Relaxed crystal structures

Na2ZnTiS4 (I-4), relaxed in r2SCAN:
{"group": "I-4", "cell": {"a": 6.213, "c": 9.888}, "sites": [["Na", "2a", 0, 0, 0], ["Na", "2c", 0, 0.5, 0.25], ["Zn", "2b", 0, 0, 0.5], ["Ti", "2d", 0, 0.5, 0.75], ["S", "8g", 0.187, 0.2558, 0.6266]]}

K2ZnGeSe4 (I-42m), relaxed in r2SCAN:
{"group": "I-42m", "cell": {"a": 8.038, "c": 6.539}, "sites": [["K", "4c", 0, 0.5, 0], ["Zn", "2a", 0, 0, 0], ["Ge", "2b", 0, 0, 0.5], ["Se", "8i", 0.1598, 0.1598, 0.2643]]}

K2ZnSiTe4 (I-42m), relaxed in r2SCAN:
{"group": "I-42m", "cell": {"a": 8.609, "c": 6.947}, "sites": [["K", "4c", 0, 0.5, 0], ["Zn", "2a", 0, 0, 0], ["Si", "2b", 0, 0, 0.5], ["Te", "8i", 0.1609, 0.1609, 0.2669]]}

Rb2ZnSnSe4 (I-42m), relaxed in r2SCAN:
{"group": "I-42m", "cell": {"a": 8.363, "c": 6.798}, "sites": [["Rb", "4c", 0, 0.5, 0], ["Zn", "2a", 0, 0, 0], ["Sn", "2b", 0, 0, 0.5], ["Se", "8i", 0.1595, 0.1595, 0.247]]}

K2ZnSnSe4 (I-42m), relaxed in r2SCAN:
{"group": "I-42m", "cell": {"a": 8.111, "c": 6.717}, "sites": [["K", "4c", 0, 0.5, 0], ["Zn", "2a", 0, 0, 0], ["Sn", "2b", 0, 0, 0.5], ["Se", "8i", 0.1655, 0.1655, 0.2466]]}

Na2ZnSnSe4 (I-42m), relaxed in r2SCAN:
{"group": "I-42m", "cell": {"a": 7.686, "c": 6.587}, "sites": [["Na", "4c", 0, 0.5, 0], ["Zn", "2a", 0, 0, 0], ["Sn", "2b", 0, 0, 0.5], ["Se", "8i", 0.1763, 0.1763, 0.2457]]}

K2ZnSnSe4 (P4/nbm), relaxed in r2SCAN:
{"group": "P4/nbm", "origin": 2, "cell": {"a": 8.089, "c": 6.727}, "sites": [["K", "2a", 0.25, 0.25, 0], ["K", "2b", 0.25, 0.25, 0.5], ["Zn", "2c", 0.75, 0.25, 0], ["Sn", "2d", 0.75, 0.25, 0.5], ["Se", "8m", 0.9157, 0.0843, 0.2457]]}

Rb2PbZnS4 (I-42m), relaxed in r2SCAN:
{"group": "I-42m", "cell": {"a": 8.056, "c": 6.68}, "sites": [["Rb", "4c", 0, 0.5, 0], ["Zn", "2a", 0, 0, 0], ["Pb", "2b", 0, 0, 0.5], ["S", "8i", 0.1584, 0.1584, 0.2373]]}

K2ZnTiSe4 (I-42m), relaxed in PBEsol:
{"group": "I-42m", "cell": {"a": 8.013, "c": 6.313}, "sites": [["K", "4c", 0, 0.5, 0], ["Zn", "2a", 0, 0, 0], ["Ti", "2b", 0, 0, 0.5], ["Se", "8i", 0.1647, 0.1647, 0.2595]]}

Li2ZnGeSe4 (I-4), relaxed in PBEsol:
{"group": "I-4", "cell": {"a": 5.857, "c": 10.71}, "sites": [["Li", "2a", 0, 0, 0], ["Li", "2c", 0, 0.5, 0.25], ["Zn", "2b", 0, 0, 0.5], ["Ge", "2d", 0, 0.5, 0.75], ["Se", "8g", 0.2314, 0.26, 0.6243]]}

Na2ZnSnS4 (I-42m), relaxed in r2SCAN:
{"group": "I-42m", "cell": {"a": 7.323, "c": 6.342}, "sites": [["Na", "4c", 0, 0.5, 0], ["Zn", "2a", 0, 0, 0], ["Sn", "2b", 0, 0, 0.5], ["S", "8i", 0.1736, 0.1736, 0.247]]}

Tl2ZnSnS4 (I-42m), relaxed in r2SCAN:
{"group": "I-42m", "cell": {"a": 7.89, "c": 6.442}, "sites": [["Tl", "4c", 0, 0.5, 0], ["Zn", "2a", 0, 0, 0], ["Sn", "2b", 0, 0, 0.5], ["S", "8i", 0.1601, 0.1601, 0.2471]]}

Na2ZnSiSe4 (I-42m), relaxed in r2SCAN:
{"group": "I-42m", "cell": {"a": 7.56, "c": 6.346}, "sites": [["Na", "4c", 0, 0.5, 0], ["Zn", "2a", 0, 0, 0], ["Si", "2b", 0, 0, 0.5], ["Se", "8i", 0.1673, 0.1673, 0.2741]]}
